Relaxed crystal structures

InBO2 (P-3m1), relaxed in r2SCAN:
{"group": "P-3m1", "cell": {"a": 8.544, "c": 6.437}, "sites": [["In", "6i", 0.1672, 0.8328, 0.245], ["B", "6i", 0.2387, 0.7613, 0.8053], ["O", "6i", 0.149, 0.851, 0.8413], ["O", "6i", 0.4263, 0.5737, 0.7962]]}

TlBO2 (R-3c), relaxed in r2SCAN:
{"group": "R-3c", "cell": {"a": 13.695, "c": 6.939}, "sites": [["Tl", "18e", 0.4581, 0, 0.25], ["B", "18e", 0.1044, 0, 0.25], ["O", "18e", 0.2012, 0, 0.25], ["O", "18e", 0.8995, 0, 0.25]]}

TlBO2 (R-3), relaxed in r2SCAN:
{"group": "R-3", "cell": {"a": 13.324, "c": 7.75}, "sites": [["Tl", "18f", -0.0081, 0.4658, 0.2501], ["B", "18f", 0.0119, 0.1126, 0.3134], ["O", "18f", 0.0113, 0.1083, 0.6926], ["O", "18f", 0.0218, 0.2165, 0.3254]]}

TlBO2 (P41), relaxed in r2SCAN:
{"group": "P4_1", "cell": {"a": 7.422, "c": 9.381}, "sites": [["Tl", "4a", 0.0252, 0.2623, 0], ["Tl", "4a", 0.2664, 0.7321, 0.1598], ["B", "4a", 0.1375, 0.5387, 0.735], ["B", "4a", 0.406, 0.4533, 0.8848], ["O", "4a", 0.0412, 0.4503, 0.2134], ["O", "4a", 0.212, 0.499, 0.8667], ["O", "4a", 0.2545, 0.5737, 0.6221], ["O", "4a", 0.4614, 0.5149, 0.025]]}

TlBO2 (R-3), relaxed in r2SCAN:
{"group": "R-3", "cell": {"a": 11.021, "c": 11.644}, "sites": [["Tl", "18f", 0.3006, 0.895, 0.0352], ["B", "18f", 0.1157, 0.1394, 0.1212], ["O", "18f", 0.135, 0.0233, 0.1242], ["O", "18f", 0.2214, 0.2702, 0.114]]}

TlBO2 (P-1), relaxed in r2SCAN:
{"group": "P-1", "cell": {"a": 7.095, "b": 7.143, "c": 8.121, "alpha": 85.79, "beta": 85.93, "gamma": 82.52}, "sites": [["Tl", "2i", 0.0174, 0.3934, 0.2256], ["Tl", "2i", 0.0675, 0.1149, 0.6896], ["Tl", "2i", 0.4797, 0.2638, 0.4122], ["B", "2i", 0.3388, 0.8052, 0.9493], ["B", "2i", 0.3466, 0.2775, 0.9355], ["B", "2i", 0.3849, 0.8855, 0.2319], ["O", "2i", 0.164, 0.3478, 0.9493], ["O", "2i", 0.2348, 0.8128, 0.8179], ["O", "2i", 0.2685, 0.8769, 0.1003], ["O", "2i", 0.3203, 0.9647, 0.3711], ["O", "2i", 0.4259, 0.199, 0.7893], ["O", "2i", 0.469, 0.2716, 0.0635]]}
